Relaxed structures: amorphous Ta61Al30Te9 oxide

A learned potential made each cell by melting and quenching, and DFT then relaxed it at 0 K.

A cell of the glass, with its volume free (Al9O67Ta19Te3), relaxed in r2SCAN+rVV10:
98
Lattice="10.8527 0 0 0 10.8527 0 0 0 10.8527" pbc="T T T"
O 3.236 7.394 0.028
O 8.142 6.795 0.095
O 7.096 10.388 0.111
O 10.213 2.773 0.256
O 7.754 2.396 0.511
O 5.64 8.306 0.599
Al 9.84 6.887 0.721
O 10.067 5.1 0.81
O 0.611 7.639 1.031
O 4.557 3.341 1.113
Ta 6.561 6.513 1.097
Ta 8.991 3.414 1.49
Ta 2.579 3.314 1.592
O 2.435 5.167 1.554
O 5.197 0.227 1.747
Al 3.294 6.638 1.707
O 7.22 4.783 1.803
Ta 6.51 9.669 1.766
O 4.929 5.972 2.222
O 2.861 1.445 2.293
O 0.915 3.242 2.52
O 9.571 7.209 2.466
Ta 5.457 3.948 2.588
O 6.937 7.778 2.584
O 10.846 9.848 2.646
O 8.155 10.212 2.569
O 9.454 2.045 2.762
O 2.381 7.667 2.784
O 6.517 2.398 2.942
Ta 0.549 8.053 3.017
Te 3.83 0.013 3.069
O 9.454 4.468 3.424
Ta 9.543 0.197 3.532
O 3.723 3.75 3.485
O 5.573 9.501 3.542
Al 9.091 6.171 3.836
Ta 10.846 3.222 4.201
O 4.784 1.088 4.401
O 0.312 1.268 4.389
O 6.038 4.038 4.644
O 7.549 6.453 4.634
O 10.58 6.866 4.589
Ta 6.159 7.909 4.587
O 8.075 1.015 4.705
O 1.154 8.84 4.73
O 4.357 7.576 4.781
Ta 6.607 2.048 4.863
O 1.393 4.187 4.932
Al 3.112 3.966 5.144
O 9.867 10.126 5.134
O 2.769 10.745 5.414
Ta 0.882 10.573 5.743
O 9.92 3.426 5.922
O 6.649 9.274 5.852
O 4.159 5.101 5.977
Al 4 0.992 6.099
O 3.168 2.548 6.167
Ta 0.499 7.543 6.296
O 7.436 3.145 6.358
Ta 6.204 4.941 6.391
O 2.138 6.82 6.36
Al 3.918 6.807 6.361
O 5.889 6.849 6.487
O 5.723 1.36 6.555
O 0.901 1.268 6.886
O 0.629 9.275 7.126
O 7.97 5.373 7.329
O 10.34 6.402 7.392
O 8.721 8.275 7.454
Ta 9.129 3.769 7.584
Ta 7.052 9.154 7.701
O 3.511 0.722 7.884
Al 6.388 2.354 7.936
O 5.629 3.974 7.863
Te 2.086 2.133 8.043
O 3.968 7.133 8.131
O 7.774 10.71 8.297
O 0.088 3.381 8.393
O 8.155 2.439 8.582
Ta 8.806 6.8 8.729
O 5.261 9.453 8.787
O 6.888 7.582 8.911
Al 4.587 0.209 9.26
O 1.148 0.951 9.289
O 5.857 1.395 9.311
O 9.319 4.915 9.257
O 1.594 9.065 9.601
Ta 4.804 7.612 9.669
O 1.262 5.776 9.798
O 10.185 7.478 9.829
Ta 8.041 0.911 10.057
Ta 0.276 4.236 10.147
Al 1.381 7.46 10.288
O 9.642 0.263 10.41
O 5.553 6.005 10.398
O 3.421 10.827 10.547
Te 1.542 10.605 10.646
O 1.873 3.188 10.685

A cell of the glass, with its volume free (Al10O71Ta20Te3), relaxed in r2SCAN+rVV10:
104
Lattice="11.514 0 0 0 11.514 0 0 0 11.514" pbc="T T T"
O 3.758 1.215 0.024
Ta 11.389 0.041 0.117
Ta 2.391 4.783 0.287
O 5.7 4.056 0.424
O 9.623 4.785 0.4
Al 4.108 7.748 0.443
O 7.608 9.317 0.539
O 2.346 8.09 0.944
O 1.11 1.136 1.302
Al 6.676 8.073 1.27
O 10.86 6.852 1.489
Ta 2.921 1.116 1.639
O 2.725 3.318 1.582
O 5.007 8.451 1.864
O 10.502 11.49 1.925
Ta 9.403 5.621 2.085
O 2.088 5.695 2.149
O 7.883 7.135 2.138
O 3.263 10.842 2.092
O 6.184 1.831 2.211
Ta 0.931 7.429 2.232
Ta 6.117 3.711 2.316
O 7.756 4.556 2.346
O 0.426 9.249 2.551
O 4.682 4.729 2.936
O 10.4 4.328 3.039
Al 2.957 4.39 3.025
Al 4.332 9.735 2.953
O 8.957 9.513 3.19
O 5.747 10.699 3.291
O 3.856 1.622 3.409
Ta 10.574 10.325 3.402
Al 8.42 7.909 3.666
O 9.733 6.786 3.888
Ta 6.032 0.873 3.965
O 0.851 7.004 4.021
O 6.379 3.07 4.368
O 2.436 3.591 4.427
O 3.609 9.097 4.431
O 7.077 8.223 4.73
O 7.695 0.57 4.815
O 10.52 0.177 4.869
Ta 10.273 4.015 4.917
O 10.962 9.117 4.97
O 0.07 2.746 5.14
O 8.444 4.807 5.146
O 1.872 0.668 5.191
Te 3.234 2.033 5.254
O 4.968 0.835 5.485
Ta 11.172 7.369 5.583
Al 0.273 1.137 5.711
O 9.123 2.526 5.688
O 11.111 5.381 5.818
Te 7.151 3.776 6.006
O 6.132 5.331 6.129
Ta 8.989 0.648 6.239
O 1.49 7.933 6.247
Ta 3.204 8.54 6.177
O 9.228 7.642 6.343
Ta 7.363 8.837 6.452
O 8.581 10.287 6.59
O 4.209 7.11 6.65
O 3.66 4.309 6.922
O 5.715 9.64 6.915
O 10.816 1.04 7.241
Al 4.806 5.58 7.197
O 11.114 7.134 7.695
O 8.088 1.198 7.83
O 1.484 2.397 7.849
O 7.26 7.547 7.846
O 3.277 9.455 7.871
O 8.768 5.089 8.158
Ta 9.126 6.953 8.181
Ta 2.815 3.567 8.409
Al 11.448 2.042 8.631
O 1.882 5.388 8.558
O 4.207 2.381 8.798
Te 4.922 9.481 8.861
O 5.044 5.392 8.957
O 10.889 3.64 9.148
O 4.606 11.236 9.178
Ta 0.606 6.493 9.305
O 9.081 8.402 9.465
O 7.521 10.592 9.469
Ta 7.865 0.996 9.734
O 10.251 6.255 9.81
O 1.288 8.106 9.803
Al 4.608 1.234 10.028
Ta 9.385 4.42 9.995
O 11.435 1.134 10.109
O 8.591 2.737 10.134
O 7.588 5.411 10.346
O 2.651 3.654 10.375
O 6.273 1.448 10.463
O 3.819 8.927 10.621
Ta 5.805 5.458 10.665
Ta 8.785 9.762 10.718
O 9.155 0.23 10.975
Al 2.084 9.116 10.97
O 0.902 5.622 11.097
O 1.471 10.676 11.204
O 10.591 9.771 11.338
O 5.89 7.226 11.431
O 3.809 6.005 11.476

A cell of the glass, with its volume free (Al9O67Ta19Te3), relaxed in r2SCAN+rVV10:
98
Lattice="11.1114 0 0 0 11.1114 0 0 0 11.1114" pbc="T T T"
O 8.221 8.86 0.048
O 9.139 2.258 0.226
O 10.879 7.758 0.335
Al 8.102 5.085 0.455
O 3.823 8.783 0.671
O 3.992 0.553 0.795
O 2.723 3.13 0.953
Ta 10.555 5.954 1.44
O 6.87 4.189 1.545
O 1.174 5.378 1.538
Al 7.477 8.152 1.463
O 9.48 4.36 1.643
O 7.834 6.448 1.584
O 0.594 10.19 1.643
O 5.786 7.59 1.721
O 4.255 5.206 1.79
O 6.649 1.456 1.895
Al 2.643 4.509 1.996
Ta 8.277 2.541 2.083
Ta 5.944 5.719 2.338
Ta 4.981 0.639 2.398
Ta 4.059 8.564 2.485
O 5.63 9.901 2.625
O 2.218 8.214 2.847
O 8.108 9.121 2.763
O 9.393 1.259 2.867
O 10.229 6.903 3.025
O 3.361 10.356 3.219
O 3.891 1.828 3.25
Ta 1.425 10.023 3.293
O 8.051 3.335 3.7
O 2.569 4.176 3.746
O 4.464 7.039 3.69
O 0.746 0.426 4.135
O 0.062 3.011 4.224
O 6.269 5.401 4.194
Ta 7.14 9.816 4.179
Al 10.423 1.425 4.29
O 6.16 0.434 4.434
Al 3.738 3.064 4.429
O 0.263 9.011 4.434
O 0.652 5.733 4.8
Al 6.968 3.881 4.932
Ta 10.74 7.326 4.855
O 5.382 2.976 4.986
O 6.349 8.399 4.976
Ta 1.12 4.002 5.331
O 8.626 10.151 5.285
Ta 5.04 6.873 5.543
O 9.018 7.264 5.64
O 9.64 1.412 5.922
O 2.747 2.906 5.908
O 8.158 4.678 6.032
O 7.429 2.506 6.052
O 4.117 5.298 6.085
Ta 5.81 1.316 6.213
O 3.955 8.209 6.176
O 4.446 0.052 6.528
O 10.886 3.572 6.731
O 0.34 7.505 6.654
O 6.426 6.585 6.928
O 7.206 0.316 7.062
Ta 8.912 3.091 7.135
Ta 8.276 6.354 7.131
Al 3.659 9.707 7.107
Te 9.088 10.906 7.064
O 1.739 4.844 7.258
O 1.899 9.629 7.282
Ta 3.493 4.017 7.518
O 5.045 2.678 7.552
O 9.387 4.899 7.994
Te 1.451 7.934 8.097
Al 0.146 4.693 8.229
O 9.613 1.508 8.403
O 7.593 3.015 8.532
O 8.801 7.333 8.592
O 4.678 4.98 8.666
O 4.255 9.132 8.675
O 8.157 9.945 8.725
O 0.374 6.251 9.013
O 2.739 3.167 9.078
O 11.068 8.698 9.098
Ta 5.985 3.739 9.298
O 3.625 0.553 9.423
O 11.062 3.486 9.504
Al 10.134 7.133 9.744
Ta 10.513 1.85 10.121
O 6.985 4.999 10.215
O 2.029 9.722 10.337
Ta 4.061 10.042 10.255
Te 7.808 10.545 10.43
O 10.209 10.904 10.445
O 5.055 2.696 10.481
O 1.196 1.383 10.634
Ta 3.054 2.05 10.591
O 5.95 10.158 10.598
O 9.537 5.843 10.821
Ta 0.332 9.57 10.955

A cell of the glass, with its volume free (Al10O69Ta20Te2), relaxed in r2SCAN+rVV10:
101
Lattice="10.9816 0 0 0 10.9816 0 0 0 10.9816" pbc="T T T"
O 10.212 6.439 0.023
Al 1.492 8.861 0.225
O 3.067 7.927 0.253
O 2.201 10.473 0.258
Ta 3.524 0.783 0.354
O 5.393 2.181 0.426
O 5.247 6.682 0.357
O 0.019 2.411 0.484
O 8.44 9.778 0.674
O 2.604 2.229 0.911
Al 1.518 3.62 1.008
O 8.362 2.641 1.145
O 7.826 7.148 1.122
O 0.095 8.622 1.431
Al 10.079 10.102 1.412
O 2.701 4.942 1.548
O 6.62 4.734 1.604
Ta 3.592 6.518 1.584
Ta 6.57 2.618 1.772
Ta 9.729 6.895 1.782
Al 7.511 8.749 1.763
O 4.311 0.17 2
Ta 9.965 2.37 2.149
O 9.396 5.18 2.427
O 10.066 0.52 2.474
O 0.53 3.632 2.539
O 6.77 0.959 2.624
O 2.484 7.661 2.696
O 6.09 9.097 2.66
O 4.841 6.344 2.882
O 8.763 8.443 3.017
O 5.862 3.423 3.395
Al 6.119 5.264 3.38
O 10.958 6.632 3.408
Ta 5.393 10.717 3.467
O 9.42 3.041 3.817
Ta 10.579 4.688 4.131
O 7.312 6.413 4.068
Ta 1.624 7.373 4.305
O 3.994 10.011 4.59
O 7.072 10.163 4.709
O 5.421 1.203 4.807
Ta 7.464 8.117 4.8
O 0.818 8.918 4.835
O 1.423 5.511 4.896
O 3.369 3.201 4.963
O 5.169 5.113 5.003
Te 8.534 0.393 5.146
Ta 5.176 2.964 5.328
O 0.542 3.353 5.317
O 3.169 7.473 5.497
O 5.62 7.999 5.451
O 9.449 9.756 5.454
O 9.44 5.118 5.57
O 7.086 3.597 5.714
Al 2.206 4.184 5.81
O 0.13 0.679 6.115
Ta 4.782 6.347 6.336
Ta 3.824 9.323 6.349
O 8.052 7.891 6.51
Ta 0.139 9.629 6.612
O 7.954 0.743 6.852
Ta 8.112 4.535 6.945
O 3.335 5.265 6.918
Ta 0.235 2.305 7.017
O 2.1 9.777 6.955
O 5.006 2.916 7.238
O 6.539 5.892 7.151
O 9.44 2.946 7.311
O 10.844 7.9 7.265
O 4.908 10.447 7.287
O 1.822 3.393 7.367
O 4.369 7.863 7.744
Al 7.701 7.233 8.12
O 10.131 10.213 8.147
O 0.639 5.596 8.223
Al 8.039 1.858 8.25
O 8.882 5.88 8.253
O 7.34 3.501 8.421
O 0.597 1.674 8.738
O 6.463 1.316 8.933
Ta 2.264 4.699 8.909
Al 5.528 10.773 8.918
Ta 10.611 6.946 9.016
O 7.172 9.994 9.04
Ta 5.278 2.844 9.129
O 8.941 8.126 9.21
O 3.474 3.34 9.388
O 3.327 6.174 9.42
O 6.402 7.236 9.357
O 4.212 0.983 9.548
O 8.991 1.152 9.555
Ta 8.899 10.039 9.61
Ta 4.512 7.698 9.712
O 0.84 8.159 9.744
O 4.75 9.525 9.985
Al 10.673 1.317 10.142
O 5.631 4.487 10.055
O 1.291 4.421 10.441
O 10.581 10.653 10.782
Te 6.914 5.658 10.87

A cell of the glass, with its volume free (Al9O67Ta19Te3), relaxed in r2SCAN+rVV10:
98
Lattice="11.1246 0 0 0 11.1246 0 0 0 11.1246" pbc="T T T"
Al 7.45 2.116 0.135
Te 8.678 10.492 0.202
O 0.225 10.012 0.26
O 5.597 2.235 0.391
O 6.328 5.857 0.447
O 1.854 7.635 0.399
O 7.031 0.281 0.584
O 10.961 4.839 0.579
O 10.122 7.438 0.708
Ta 1.526 0.276 0.759
O 7.754 8.757 0.811
Al 0.899 3.441 0.987
O 3.991 4.612 0.961
Ta 5.032 0.203 1.15
O 0.476 1.718 1.223
Ta 7.958 6.922 1.165
O 3.284 1.01 1.297
Ta 0.408 8.445 1.393
O 7.903 2.656 1.797
Ta 5.184 5.605 2.122
O 4.538 9.825 2.088
O 1.891 9.884 2.11
Al 10.825 5.534 2.336
O 9.05 5.886 2.378
O 0.928 4.129 2.626
O 6.652 6.75 2.638
O 0.864 6.902 2.682
O 3.79 6.583 2.838
O 10.398 9.274 2.795
O 5.817 1.106 2.977
O 5.529 4.022 3.101
Ta 6.962 2.777 3.356
O 7.542 10.15 3.432
Ta 3.224 9.671 3.603
Al 2.284 6.656 3.727
O 7.922 4.154 4.197
O 10.543 5.327 4.16
Ta 9.195 9.567 4.185
O 8.745 7.716 4.314
O 1.861 2.409 4.432
O 9.638 0.264 4.483
O 2.489 8.22 4.492
O 4.906 9.673 4.539
Ta 0.694 3.885 4.622
Ta 6.208 11.01 4.61
O 2.657 11.115 4.561
Ta 8.646 5.872 4.678
O 7.514 1.641 4.923
O 10.265 2.834 4.94
O 2.17 5.352 4.91
O 6.869 6.322 5.513
O 4.893 1.03 5.564
Ta 3.094 1.605 5.683
Ta 9.317 1.511 5.898
O 3.588 3.382 6.045
O 7.171 10.252 6.016
O 9.91 9.233 6.055
O 11.11 0.746 6.444
O 9.3 5.611 6.389
O 0.647 4.273 6.574
O 1.388 9.488 6.589
O 4.512 7.983 6.656
Ta 2.802 4.969 6.859
O 4.555 5.522 7.129
Ta 6.052 6.774 7.088
O 2.24 1.434 7.35
Al 10.145 4.431 7.34
Te 10.899 10.223 7.315
O 8.886 0.254 7.424
O 9.211 2.863 7.411
Ta 2.967 8.725 7.356
O 2.236 6.753 7.525
O 3.737 10.358 7.837
O 6.769 8.455 7.861
Ta 7.402 10.211 7.969
O 6.938 5.85 8.409
O 6.172 0.294 8.537
O 2.419 4.018 8.462
Al 4.48 0.231 9.046
Ta 1.794 2.218 9.046
O 10.019 4.527 9.086
O 11.102 2.255 9.187
Al 9.325 2.769 9.287
O 2.634 8.522 9.253
O 3.893 1.876 9.362
O 0.258 6.805 9.485
O 8.451 9.818 9.592
O 5.263 4.373 9.707
Te 2.087 6.791 9.821
Al 6.973 5.064 9.977
O 1.868 0.506 10.066
O 7.77 3.451 10.101
Al 10.207 5.763 10.344
O 8.858 1.321 10.415
O 8.467 6.034 10.613
O 4.657 10.622 10.616
Ta 4.244 3.307 10.71
O 2.153 3.205 10.855

A cell of the glass, with its volume free (Al10O71Ta20Te3), relaxed in r2SCAN+rVV10:
104
Lattice="11.3589 0 0 0 11.3589 0 0 0 11.3589" pbc="T T T"
Al 3.13 2.055 0.002
O 0.225 5.313 0.011
O 6.931 8.787 0.199
Ta 8.998 1.74 0.372
O 8.771 3.572 0.392
O 3.162 0.315 0.464
O 4.169 8.854 0.489
Ta 1 0.195 0.608
O 6.154 3.965 0.737
Al 7.401 10.392 0.7
O 1.379 9.648 0.914
O 3.614 3.269 1.243
O 10.563 1.312 1.368
O 10.627 7.542 1.397
Ta 2.639 8.405 1.409
O 2.397 6.374 1.505
O 8.877 10.059 1.623
O 7.58 1.781 1.68
Ta 10.832 5.56 1.67
O 6.085 11.026 1.704
Al 4.29 11.115 1.707
O 8.985 5.524 1.901
Ta 7.626 4.079 2.023
O 11.022 3.715 2.21
Te 9.041 8.277 2.176
O 1.219 0.531 2.454
O 3.458 9.905 2.646
O 4.493 1.243 2.675
O 6.615 5.62 2.734
Al 6.295 1.201 2.815
Ta 0.279 2.125 2.988
Ta 3.937 3.144 3.172
O 0.586 5.893 3.278
Al 2.402 6.102 3.333
O 1.954 2.858 3.45
O 5.993 3.124 3.387
O 2.579 7.858 3.397
O 8.501 3.337 3.506
O 3.781 5.002 3.481
O 10.043 8.806 3.652
O 5.155 8.063 3.826
Ta 6.303 6.662 4.25
O 6.881 1.058 4.512
O 7.882 7.584 4.472
O 10.955 1.592 4.639
Ta 3.632 9.21 4.561
Al 7.342 3.005 4.801
Al 0.223 5.722 5.001
O 4.224 11.016 4.984
O 3.883 2.487 5.065
O 11.134 4.087 5.241
O 7.442 4.812 5.347
O 2.014 5.914 5.306
O 1.965 9.583 5.392
O 8.358 10.249 5.425
Ta 9.498 8.447 5.514
O 10.603 6.946 5.613
O 5.406 6.178 5.878
Ta 0.405 2.579 6.143
Ta 7.388 0.185 6.244
O 1.664 0.937 6.23
Ta 3.666 1.048 6.228
O 8.046 2.176 6.28
O 4.33 8.679 6.29
O 10.8 9.657 6.252
Te 2.938 5.166 6.821
O 5.83 3.627 6.935
O 1.723 3.745 6.955
O 8.469 7.798 6.959
Ta 1.058 10.265 6.975
O 5.535 0.837 7.088
Te 6.804 5.289 7.085
O 6.629 9.926 7.32
O 10.588 2.445 7.5
O 3.207 10.81 7.602
O 8.63 0.399 7.785
O 3.59 2.192 7.804
Ta 4.715 9.706 7.901
O 8.444 4.299 7.953
Ta 8.718 2.498 8.131
O 2.066 6.214 8.07
Al 7.726 8.73 8.173
O 1.361 8.904 8.159
O 11.323 11.263 8.265
Ta 5.298 2.567 8.533
O 3.982 8.19 8.887
O 7.063 2.093 9.047
Al 2.295 7.716 8.99
O 6.581 7.732 8.999
O 8.988 9.447 9.144
O 5.425 4.434 9.199
Ta 9.788 11.091 9.355
O 5.341 10.072 9.689
O 9.616 1.806 9.812
O 4.493 2.419 10.312
O 2.91 4.671 10.548
Ta 5.526 8.23 10.487
O 2.034 7.501 10.695
O 8.162 0.135 10.898
O 10.914 10.911 10.869
Ta 4.764 4.542 10.977
O 1.404 1.841 11.12
O 5.072 6.407 11.075
Al 1.871 5.848 11.229
